Relaxed surfaces of Ba3Y4O9 (R-3)

Miller indices refer to the conventional cell with roughly a = 6.1 Å, c = 25.2 Å. A slab's termination, or an adsorbate's site, needn't be the most stable one. Unless it was free, the lattice is the bulk crystal's, which may come from another functional.

A (01-12) slab (9 Ba, 27 O and 12 Y atoms), relaxed in r2SCAN+rVV10 with the first 19 atoms held:
48
Lattice="6.0777 0 0 0 9.1515 0 0 0 29.7779" pbc="T T F"
O 3.494 1.302 12.156
O 0 7.133 12.761
Ba 3.039 7.133 12.761
O 2.584 3.813 13.367
Ba 0 4.483 13.56
O 1.224 0.399 14.33
Y 3.039 1.653 14.285
Y 0 7.683 14.889
O 4.398 0.097 15.058
O 1.519 6.124 15.192
O 4.558 6.124 15.192
O 4.718 3 15.325
Y 3.039 4.566 15.495
Y 0 1.444 16.098
O 1.814 2.698 16.053
Ba 3.039 7.766 16.823
O 0.455 8.436 17.017
Ba 0 5.115 17.622
O 3.039 5.115 17.622
O 2.593 8.829 7.928
Ba 0.204 0.015 8.228
O 5.777 5.747 8.575
Ba 3.187 6.464 8.672
O 4.543 2.29 9.536
Y 0.036 3.775 9.537
Y 3.128 0.57 9.855
O 1.472 2.142 10.063
O 4.699 8.168 10.158
O 1.645 8.17 10.541
O 1.777 5.04 10.561
Y 0.117 6.616 10.65
Y 3.103 3.406 11.244
O 4.947 4.662 11.196
Ba 0.057 0.677 11.962
O 5.675 1.894 18.232
Ba 3.047 2.495 18.44
O 4.223 7.569 19.128
Y 0.039 8.76 19.115
Y 3.025 5.584 19.839
O 1.314 7.145 19.855
O 1.689 0.905 20.006
O 4.772 4.245 20.044
O 1.508 4.063 20.132
Y 0.015 2.481 20.278
O 4.901 0.679 20.799
Y 3.16 8.573 20.777
Ba 5.995 5.934 21.595
O 3.568 6.672 21.754

A (01-12) slab (18 Ba, 54 O and 24 Y atoms), relaxed in r2SCAN+rVV10 with the first 40 atoms held:
96
Lattice="6.0777 0 0 0 18.3029 0 0 0 30.3835" pbc="T T F"
O 3.494 1.302 12.156
O 3.494 10.454 12.156
O 0 7.133 12.761
Ba 3.039 7.133 12.761
O 0 16.285 12.761
Ba 3.039 16.285 12.761
O 2.584 3.813 13.367
O 2.584 12.964 13.367
Ba 0 4.483 13.56
Ba 0 13.634 13.56
O 1.224 0.399 14.33
Y 3.039 1.653 14.285
O 1.224 9.551 14.33
Y 3.039 10.804 14.285
Y 0 7.683 14.889
Y 0 16.834 14.889
O 4.398 0.097 15.058
O 4.398 9.249 15.058
O 1.519 6.124 15.192
O 4.558 6.124 15.192
O 1.519 15.276 15.192
O 4.558 15.276 15.192
O 4.718 3 15.325
O 4.718 12.151 15.325
Y 3.039 4.566 15.495
Y 3.039 13.717 15.495
Y 0 1.444 16.098
O 1.814 2.698 16.053
Y 0 10.596 16.098
O 1.814 11.849 16.053
Ba 3.039 7.766 16.823
Ba 3.039 16.917 16.823
O 0.455 8.436 17.017
O 0.455 17.587 17.017
Ba 0 5.115 17.622
O 3.039 5.115 17.622
Ba 0 14.267 17.622
O 3.039 14.267 17.622
O 5.623 1.795 18.228
O 5.623 10.946 18.228
O 2.56 18.022 7.916
Ba 0.179 0.077 8.257
O 5.62 5.646 8.624
O 5.719 14.842 8.589
Ba 3.162 15.63 8.617
Ba 3.183 6.313 8.864
Y 6.026 12.871 9.542
O 4.493 2.299 9.565
Y 6.059 3.768 9.615
O 4.289 11.598 9.564
Y 3.098 0.562 9.859
O 1.441 2.142 10.097
Y 3.081 9.818 10.113
O 4.651 17.305 10.151
O 4.419 8.066 10.335
O 1.621 8.193 10.345
O 1.402 11.384 10.335
O 1.811 14.304 10.527
O 1.579 17.367 10.52
O 1.728 5.055 10.583
Y 0.06 6.712 10.569
Y 0.093 15.763 10.63
O 4.864 4.71 11.218
O 4.981 13.825 11.235
Y 3.07 3.389 11.266
Y 3.056 12.69 11.25
Ba 0.029 9.809 11.938
Ba 0.038 0.658 11.981
Ba 3.001 2.439 18.403
Ba 3.01 11.591 18.446
O 4.135 7.575 19.149
Y 6.061 8.71 19.133
Y 6.046 18.011 19.118
O 4.252 16.69 19.165
Y 2.946 5.637 19.753
Y 2.979 14.688 19.815
O 1.311 16.345 19.8
O 1.46 4.033 19.864
O 1.228 7.096 19.856
O 1.637 10.016 20.048
O 1.418 13.207 20.039
O 4.697 13.334 20.048
O 4.466 4.095 20.233
O 1.598 0.955 20.287
Y 6.035 11.582 20.27
Y 6.019 2.535 20.524
O 4.624 0.798 20.818
Y 3.091 8.528 20.841
O 4.827 9.801 20.819
Y 3.057 17.632 20.768
Ba 5.933 15.087 21.519
Ba 5.955 5.77 21.766
O 3.398 6.557 21.795
O 3.497 15.754 21.76
Ba 2.86 3.02 22.127
O 0.479 3.378 22.468

A (02-27) slab (15 Ba, 45 O and 20 Y atoms), relaxed in r2SCAN+rVV10 with the first 18 atoms held:
80
Lattice="6.0777 0 0 3.0389 20.8945 0 0 0 25.5102" pbc="T T F"
O 4.398 7.33 11.223
O 4.718 10.09 12.158
Y 6.078 8.398 12.548
Ba 3.039 5.477 12.594
O 8.662 20.237 12.572
Y 3.039 11.574 12.687
O 7.302 16.693 12.715
O 3.039 2.713 12.755
Ba 6.078 2.713 12.755
O 1.814 9.627 12.796
O 4.558 13.16 12.755
O 7.597 13.16 12.755
Y 6.078 14.746 12.823
O 6.533 6.083 12.939
Ba 6.078 20.844 12.916
Y 3.039 17.923 12.962
O 4.398 16.23 13.352
O 4.718 18.991 14.287
O 7.273 12.724 8.297
O 2.596 2.214 8.366
O 5.671 6.197 8.477
Ba 6.012 8.615 8.461
Y 2.979 11.654 8.514
Y 6.056 14.638 8.491
O 4.158 19.788 8.478
Ba 6.184 3.009 8.603
O 4.584 16.298 8.622
Y 3.058 17.761 8.589
Y 2.861 0.025 8.735
O 3.608 9.33 8.669
O 7.641 16.22 8.71
Ba 3.165 6.025 8.945
O 4.375 13.133 8.918
O 7.429 19.47 9.207
O 5.015 1.468 10.259
Ba 6.104 17.474 10.413
Y 3.012 20.392 10.4
Y 3.109 2.637 10.513
O 1.482 4.231 10.462
O 4.462 4.393 10.523
O 1.275 7.751 10.505
O 2.503 11.229 10.513
Ba 3.055 14.788 10.525
O 6.138 14.736 10.628
O 2 0.564 10.681
Y 6.087 5.853 10.677
Ba 6.067 12.039 10.778
O 3.405 18.072 10.785
Y 3.05 9.084 10.88
Y 6.067 17.236 14.631
O 5.712 8.248 14.725
Ba 3.049 14.281 14.732
O 4.078 4.862 14.829
Y 3.03 20.467 14.834
O 2.979 11.584 14.882
O 1.616 1.033 14.987
O 4.595 1.194 15.049
Y 2.968 2.789 14.997
Ba 6.061 11.532 14.986
O 6.613 15.091 14.997
O 7.842 18.57 15.005
Y 6.105 5.928 15.11
Ba 3.013 8.846 15.097
O 1.062 3.958 15.251
O 1.688 6.85 16.303
O 4.742 13.187 16.593
Ba 5.952 20.295 16.565
Y 3.217 5.4 16.775
O 1.476 10.101 16.8
O 5.509 16.99 16.841
Ba 5.972 2.417 16.907
Y 6.059 8.559 16.921
O 4.532 10.023 16.888
O 4.958 6.532 17.032
Y 3.06 11.682 17.019
Y 6.138 14.666 16.997
Ba 3.105 17.705 17.049
O 3.446 20.123 17.033
O 3.482 3.211 17.144
O 7.921 13.596 17.213

A (10-17) slab (12 Ba, 36 O and 16 Y atoms), relaxed in r2SCAN+rVV10 with the first 26 atoms held:
64
Lattice="6.0777 0 0 -3.0389 14.9087 0 0 0 27.7358" pbc="T T F"
O 0.455 8.769 11.986
Y 0 10.925 12.086
Ba 3.039 0.231 12.151
Y 0 6.531 12.281
O 0 4.336 12.376
Ba 3.039 4.336 12.376
Y 0 2.14 12.471
Ba 3.039 8.441 12.601
Y 3.039 12.655 12.666
O 2.584 14.811 12.766
O -1.814 10.709 13.321
O 1.359 11.358 13.768
O 1.519 6.504 13.868
O 4.558 6.504 13.868
O 1.679 1.65 13.968
O 4.853 2.299 14.415
O -2.584 13.105 14.97
Y 0 0.352 15.07
Ba 0 4.567 15.135
Y 3.039 10.867 15.265
Ba 0 8.672 15.36
O 3.039 8.672 15.36
Y 3.039 6.476 15.455
Ba 0 12.776 15.585
Y 3.039 2.083 15.65
O 2.584 4.239 15.75
Ba 3.727 10.136 7.996
O -1.25 7.715 8.268
O -2.057 12.701 8.383
O 2.136 8.54 8.847
O 3.285 4.26 8.881
Y 3.156 6.582 9.134
O 0.356 14.897 9.265
Y 3.009 2.16 9.4
Y -0.254 12.699 9.482
Ba -0.15 4.353 9.668
Y 0.227 8.348 9.679
Ba 2.904 14.447 9.709
O -0.446 10.493 9.807
O 1.213 6.317 10.358
O 1.253 2.031 10.57
O 4.288 6.513 10.936
O 4.287 2.315 11.075
O 1.509 12.488 11.068
O -1.281 12.98 11.403
O 4.332 0.074 16.354
O 1.538 0.499 16.564
O -1.315 10.766 16.73
O -1.225 6.503 16.783
O 1.712 10.886 17.111
O 1.849 6.675 17.392
O 3.431 2.438 18.025
Ba 2.731 13.551 18.024
Y 2.835 4.642 18.078
Ba 3.169 8.661 18.071
Y 2.564 0.414 18.398
Y 0.013 10.864 18.355
O 0.064 13.1 18.522
Y -0.11 6.436 18.597
O 0.914 4.473 18.891
O -0.229 8.754 18.856
O 0.693 0.495 19.383
O 4.314 5.294 19.452
Ba -0.546 2.792 19.673

A (11-26) slab (15 Ba, 45 O and 20 Y atoms), relaxed in r2SCAN+rVV10 with the first 26 atoms held:
80
Lattice="10.5269 0 0 3.509 10.4103 0 0 0 27.6915" pbc="T T F"
O 8.25 4.9 11.799
Y 7.018 6.949 11.764
O 2.199 4.821 11.909
O 5.185 8.14 12.061
Y 1.754 2.614 12.39
Ba 10.527 8.437 12.834
O 0.877 0.653 12.851
O 6.141 0.653 12.851
Ba 5.263 3.278 12.868
Y 3.509 9.102 13.312
O 10.605 3.575 13.642
O 3.065 6.894 13.793
Y 8.772 4.767 13.938
O 7.54 6.815 13.903
Ba 7.018 10.176 14.085
O 12.281 10.176 14.085
Y 1.754 5.175 14.231
O 2.987 3.126 14.266
O 7.462 3.047 14.376
O 10.449 6.366 14.528
Y 7.018 0.84 14.857
Ba 10.527 1.504 15.335
Ba 5.263 6.663 15.302
O 4.386 9.289 15.318
O 9.65 9.289 15.318
Y 8.772 7.328 15.779
Ba 6.633 1.631 8.015
Ba 5.108 6.585 7.971
O 1.427 3.474 8.066
O 5.648 4.22 8.144
Y 10.486 2.041 8.498
O 13.835 10.229 8.63
O 4.399 0.039 8.839
O 8.644 3.074 8.895
O 10.609 7.427 8.877
Y 8.77 8.419 9.16
Ba 3.537 3.398 9.356
O 3.085 6.726 9.356
O 7.29 6.774 9.369
Y 12.355 8.713 9.37
O 10.655 10.14 9.748
Y 7.104 4.432 9.839
Ba 10.916 5.136 9.806
Ba 5.359 10.147 10.358
O 11.107 2.236 10.513
O 6.208 2.512 10.452
Y 5.334 0.543 10.873
O 5.396 5.368 11.186
O 8.321 8.717 11.3
Y 3.544 6.54 11.501
O 12.814 8.557 11.46
O 3.499 1.568 11.552
Ba 8.765 1.669 11.696
O 5.327 1.794 16.033
O 8.209 5.197 16.251
Y 3.529 2.993 16.372
O 2.207 5.01 16.395
O 7.013 8.392 16.497
Y 6.953 3.372 16.639
Ba 12.451 8.846 16.613
O 8.213 1.396 16.679
O 2.312 1.21 16.763
O 5.134 4.615 16.953
Y 5.219 9.329 17.459
Ba 8.558 10.273 17.815
Ba 10.351 4.733 17.88
O 4.557 7.261 17.899
O 10.447 0.113 18.023
Y 3.276 5.51 18.186
O 9.25 7.338 18.256
Ba 6.885 6.148 18.533
O 3.032 3.367 18.616
O 7.736 3.477 18.634
Y 8.778 1.428 18.758
Y 1.8 1.614 18.904
O 12.064 6.637 18.953
O 11.02 9.882 19.053
O 10.493 2.663 19.249
O 6.392 10.136 19.152
Y 10.672 7.951 19.643

A (0001) slab (6 Ba, 18 O and 8 Y atoms), relaxed in r2SCAN+rVV10 with the first 12 atoms held:
32
Lattice="6.0777 0 0 -3.0389 5.2634 0 0 0 32.2015" pbc="T T F"
Y 0 3.509 13.198
Ba 3.039 1.754 14.016
O 0.455 1.832 14.709
O -1.679 3.953 14.709
O 1.224 4.741 14.709
Y 0 0 15.849
Y 0 3.509 16.352
O -0.455 1.677 17.492
O 1.814 4.031 17.492
O -1.359 4.819 17.492
Ba 3.039 1.754 18.185
Y 0 0 19.004
Y 0 0 8.276
O 1.736 0.421 9.216
O 4.845 1.293 9.216
O 2.535 3.55 9.216
Ba 0 3.509 9.832
Y 3.039 1.754 10.496
O 3.369 0.008 11.882
O 1.362 2.342 11.882
O 4.386 2.913 11.882
Ba 0 0 12.006
Ba 0 3.509 20.195
O 1.692 0.596 20.319
O 4.716 1.167 20.319
O 2.709 3.501 20.319
Y 3.039 1.754 21.705
Ba 0 0 22.369
O 1.232 2.216 22.986
O -1.736 3.088 22.986
O 0.504 5.223 22.986
Y 0 3.509 23.925

A (01-12) slab (15 Ba, 45 O and 20 Y atoms), relaxed in r2SCAN+rVV10 with the first 31 atoms held:
80
Lattice="6.0777 0 0 0 9.1515 0 0 0 39.5002" pbc="T T F"
O 4.398 0.097 15.058
O 1.519 6.124 15.192
O 4.558 6.124 15.192
O 4.718 3 15.325
Y 3.039 4.566 15.495
Y 0 1.444 16.098
O 1.814 2.698 16.053
Ba 3.039 7.766 16.823
O 0.455 8.436 17.017
Ba 0 5.115 17.622
O 3.039 5.115 17.622
O 5.623 1.795 18.228
Ba 3.039 2.465 18.422
Y 0 8.786 19.146
O 4.263 7.533 19.191
Y 3.039 5.664 19.75
O 1.359 7.231 19.919
O 1.519 4.106 20.053
O 4.558 4.106 20.053
O 1.679 0.982 20.187
Y 0 2.548 20.356
O 4.853 0.679 20.914
Y 3.039 8.577 20.959
Ba 0 5.747 21.684
O 3.494 6.417 21.878
O 0 3.097 22.483
Ba 3.039 3.097 22.483
O 2.584 8.928 23.089
Ba 0 0.446 23.283
Y 3.039 6.768 24.008
O 1.224 5.514 24.053
O 2.609 8.634 7.873
Ba 0.171 8.5 7.984
O 5.914 5.837 8.55
Ba 3.187 6.336 8.827
Y 0.041 3.737 9.515
O 4.464 2.333 9.562
Y 3.091 0.542 9.735
O 1.472 2.147 10.074
O 4.698 8.142 10.117
O 1.659 8.112 10.531
O 1.729 4.976 10.601
Y 0.114 6.579 10.745
Y 3.096 3.358 11.246
O 4.946 4.643 11.158
Ba 0.048 0.703 11.851
O 3.449 1.164 12.127
O 5.828 7.227 12.77
Ba 3.135 7.507 12.795
O 2.589 3.708 13.369
Ba 0.019 4.497 13.6
O 1.234 0.381 14.313
Y 3.034 1.654 14.278
Y 6.077 7.69 14.895
Y 6.014 3.631 24.619
O 4.326 2.207 24.69
O 4.396 5.245 24.821
O 4.732 8.155 25.037
O 1.306 1.957 25.137
Y 3.017 0.528 25.239
Y 0.014 6.583 25.796
O 1.851 7.793 25.795
Ba 2.971 3.689 26.531
O 0.445 4.494 26.692
Ba 6.048 0.904 27.417
O 3.294 0.995 27.393
O 5.697 7.086 27.955
Ba 3.043 7.547 28.173
O 4.204 3.526 28.83
Y 0.018 4.715 28.802
O 1.31 3.094 29.519
Y 3.033 1.521 29.561
O 1.483 0.016 29.719
O 1.648 5.996 29.764
O 4.749 0.18 29.944
Y 0.007 7.577 30.035
Y 3.131 4.516 30.477
O 4.864 5.78 30.47
Ba 5.972 1.93 31.32
O 3.54 2.636 31.48

A (01-12) slab (30 Ba, 90 O and 40 Y atoms), relaxed in r2SCAN+rVV10 with the first 60 atoms held:
160
Lattice="6.0777 0 0 0 18.3029 0 0 0 40.1058" pbc="T T F"
O 4.718 3 15.325
O 4.718 12.151 15.325
Y 3.039 4.566 15.495
Y 3.039 13.717 15.495
Y 0 1.444 16.098
O 1.814 2.698 16.053
Y 0 10.596 16.098
O 1.814 11.849 16.053
Ba 3.039 7.766 16.823
Ba 3.039 16.917 16.823
O 0.455 8.436 17.017
O 0.455 17.587 17.017
Ba 0 5.115 17.622
O 3.039 5.115 17.622
Ba 0 14.267 17.622
O 3.039 14.267 17.622
O 5.623 1.795 18.228
O 5.623 10.946 18.228
Ba 3.039 2.465 18.422
Ba 3.039 11.616 18.422
Y 0 8.786 19.146
Y 0 17.938 19.146
O 4.263 7.533 19.191
O 4.263 16.684 19.191
Y 3.039 5.664 19.75
Y 3.039 14.816 19.75
O 1.359 7.231 19.919
O 1.359 16.382 19.919
O 1.519 4.106 20.053
O 4.558 4.106 20.053
O 1.519 13.257 20.053
O 4.558 13.257 20.053
O 1.679 0.982 20.187
O 1.679 10.133 20.187
Y 0 2.548 20.356
Y 0 11.699 20.356
O 4.853 0.679 20.914
O 4.853 9.831 20.914
Y 3.039 8.577 20.959
Y 3.039 17.729 20.959
Ba 0 5.747 21.684
Ba 0 14.899 21.684
O 3.494 6.417 21.878
O 3.494 15.569 21.878
O 0 3.097 22.483
Ba 3.039 3.097 22.483
O 0 12.248 22.483
Ba 3.039 12.248 22.483
O 2.584 8.928 23.089
O 2.584 18.079 23.089
Ba 0 0.446 23.283
Ba 0 9.598 23.283
Y 3.039 6.768 24.008
Y 3.039 15.919 24.008
O 1.224 5.514 24.053
O 1.224 14.666 24.053
Y 0 3.646 24.611
Y 0 12.798 24.611
O 4.398 5.212 24.78
O 4.398 14.364 24.78
O 2.499 17.793 7.893
Ba 0.067 17.675 8.03
O 5.614 5.566 8.594
O 5.83 14.975 8.6
Ba 3.171 6.22 8.833
Ba 3.092 15.496 8.801
O 4.369 2.295 9.634
Y 6.005 3.697 9.614
O 4.304 11.605 9.586
Y 6.045 12.887 9.571
Y 2.986 0.53 9.769
O 4.415 8.037 10.135
Y 3.078 9.785 10.05
O 4.573 17.268 10.134
O 1.403 2.133 10.154
O 1.409 11.374 10.262
O 1.619 8.157 10.375
Y 0.035 6.684 10.516
O 1.683 5.024 10.615
O 1.703 14.228 10.648
O 1.523 17.305 10.557
Y 0.011 15.746 10.782
O 4.821 4.694 11.21
O 4.949 13.79 11.244
Y 3.023 3.338 11.271
Y 3.039 12.638 11.3
Ba 6.03 0.7 11.91
Ba 0.029 9.809 11.891
O 3.45 10.318 12.12
O 3.383 1.157 12.16
Ba 3.09 7.125 12.655
O 5.841 7.197 12.688
O 5.678 16.378 12.81
Ba 3.023 16.686 12.789
O 2.581 3.733 13.385
O 2.578 12.838 13.412
Ba 0.02 4.528 13.548
Ba 0.032 13.638 13.637
O 1.205 0.39 14.32
Y 3.019 1.651 14.302
O 1.171 9.586 14.293
Y 3.025 10.767 14.295
Y 0.002 7.691 14.852
Y 6.066 16.829 14.915
O 1.654 6.219 15
O 1.682 15.39 14.986
O 4.373 0.078 15.077
O 4.387 9.23 15.092
O 4.702 6.042 15.333
O 4.75 15.158 15.459
O 4.367 2.206 24.647
O 4.414 11.321 24.773
O 4.73 8.133 25.014
O 4.744 17.286 25.029
O 1.356 1.974 25.12
O 1.384 11.145 25.106
Y 3.051 0.535 25.191
Y 3.037 9.673 25.254
Y 0.014 6.596 25.811
O 1.867 7.777 25.813
Y 0.02 15.712 25.803
O 1.834 16.974 25.786
Ba 3.007 3.725 26.469
Ba 3.019 12.835 26.558
O 0.46 4.526 26.694
O 0.458 13.63 26.72
Ba 0.016 0.678 27.317
O 3.438 0.986 27.295
O 3.276 10.167 27.418
Ba 6.027 10.238 27.451
O 5.733 16.207 27.946
O 5.666 7.046 27.985
Ba 3.01 7.555 28.214
Ba 3.086 16.663 28.196
Y 0 4.725 28.806
Y 0.016 14.025 28.835
O 4.168 3.574 28.861
O 4.295 12.669 28.896
Y 3.028 1.617 29.324
O 1.516 0.059 29.548
O 1.336 3.135 29.458
O 1.356 12.339 29.49
Y 3.003 10.68 29.59
O 1.42 9.206 29.731
O 1.63 5.989 29.843
O 4.544 0.095 29.972
O 4.701 9.327 29.971
O 1.636 15.231 29.951
Y 6.038 7.578 30.056
Y 0.052 16.834 30.337
Y 3.072 4.477 30.535
O 4.813 5.759 30.52
Y 3.112 13.667 30.492
O 4.748 15.069 30.472
Ba 6.025 1.867 31.305
Ba 5.945 11.144 31.273
O 3.286 2.388 31.506
O 3.503 11.797 31.512
Ba 2.971 17.992 32.076
O 0.54 17.873 32.213

A (02-27) slab (24 Ba, 72 O and 32 Y atoms), relaxed in r2SCAN+rVV10 with the first 44 atoms held:
128
Lattice="6.0777 0 0 3.0389 20.8945 0 0 0 31.8975" pbc="T T F"
O 1.814 9.627 12.796
Y 6.078 14.746 12.823
O 6.533 6.083 12.939
Ba 6.078 20.844 12.916
Y 3.039 17.923 12.962
O 4.398 16.23 13.352
O 4.718 18.991 14.287
O 5.623 8.243 14.701
Ba 3.039 14.377 14.724
Y 6.078 17.298 14.677
O 4.263 4.699 14.844
Y 3.039 20.474 14.816
O 1.519 1.166 14.884
O 4.558 1.166 14.884
O 3.039 11.613 14.884
Ba 6.078 11.613 14.884
O 7.892 18.527 14.925
Y 3.039 2.752 14.952
Ba 3.039 8.849 15.045
Y 6.078 5.928 15.091
O 6.533 14.983 15.068
O 1.359 4.236 15.481
O 1.679 6.996 16.416
Y 3.039 5.304 16.806
O 5.623 17.143 16.83
Ba 6.078 2.383 16.853
Y 6.078 8.48 16.945
O 1.519 10.066 17.013
O 4.558 10.066 17.013
O 4.263 13.599 16.973
O 3.039 20.514 17.013
Ba 6.078 20.514 17.013
O 4.853 6.533 17.054
Y 3.039 11.652 17.081
O 3.494 2.989 17.197
Y 6.078 14.829 17.22
Ba 3.039 17.75 17.174
O 7.437 13.136 17.61
O 7.757 15.897 18.546
Y 3.039 14.204 18.935
O 2.584 5.149 18.959
Ba 6.078 11.283 18.982
O 1.224 1.605 19.102
Y 6.078 17.381 19.074
O 2.611 2.234 8.349
O 7.232 12.713 8.261
O 5.692 6.164 8.471
Ba 5.985 8.582 8.467
Y 2.965 11.699 8.526
Y 6.082 14.653 8.49
O 4.16 19.801 8.462
Ba 6.194 3.05 8.589
Y 3.066 17.793 8.573
Y 2.858 0.051 8.729
O 3.611 9.429 8.679
O 4.583 16.296 8.685
O 7.635 16.258 8.669
O 4.359 13.194 8.932
Ba 3.16 6.017 8.972
O 7.42 19.482 9.207
O 5.014 1.481 10.272
O 1.537 4.304 10.375
Ba 6.125 17.496 10.431
Y 3.011 20.401 10.396
Y 3.109 2.666 10.501
O 1.268 7.792 10.512
O 2.481 11.293 10.538
Ba 3.084 14.882 10.494
O 4.48 4.398 10.563
O 6.284 14.69 10.633
O 1.978 0.603 10.657
Y 6.095 5.857 10.688
Ba 6.016 12.034 10.733
O 3.382 18.079 10.761
Y 3.044 9.12 10.867
O 4.406 7.365 11.119
O 4.688 10.08 12.191
Y 6.08 8.436 12.562
O 8.719 20.314 12.579
Ba 6.127 2.485 12.697
O 2.864 2.783 12.721
Ba 3.047 5.453 12.665
Y 2.99 11.649 12.713
O 4.42 13.277 12.692
O 7.301 16.707 12.76
O 7.356 12.961 12.956
O 4.799 19.165 18.941
O 4.855 15.419 19.137
Ba 6.069 5.779 19.232
O 6.252 8.449 19.177
Ba 2.99 8.748 19.2
O 7.736 18.85 19.205
Y 3.088 20.477 19.184
Y 3.037 2.797 19.336
O 3.436 11.812 19.319
O 4.429 1.152 19.706
O 4.71 3.867 20.778
Y 6.072 2.113 21.031
O 2.696 14.048 21.137
Y 3.021 5.375 21.209
O 7.139 10.629 21.24
Ba 6.14 20.093 21.165
O 4.636 6.834 21.334
O 5.871 17.437 21.265
O 1.771 3.441 21.385
Y 6.007 8.566 21.397
Ba 2.994 17.244 21.403
O 3.597 20.833 21.36
O 1.502 6.929 21.523
Y 3.066 11.725 21.502
Ba 6.03 14.631 21.467
O 4.103 9.752 21.625
O 4.735 12.645 22.691
Ba 5.957 5.216 22.926
O 7.797 18.933 22.965
O 5.506 1.803 23.218
Y 6.259 11.182 23.168
O 7.572 15.83 23.212
O 4.521 15.869 23.229
Ba 2.922 8.182 23.308
Y 3.011 14.334 23.325
Ba 3.131 2.65 23.431
O 3.425 5.068 23.426
O 1.918 12.325 23.435
Y 6.073 17.474 23.408
Y 3.113 20.428 23.372
O 6.506 8.998 23.549
O 4.924 19.414 23.637
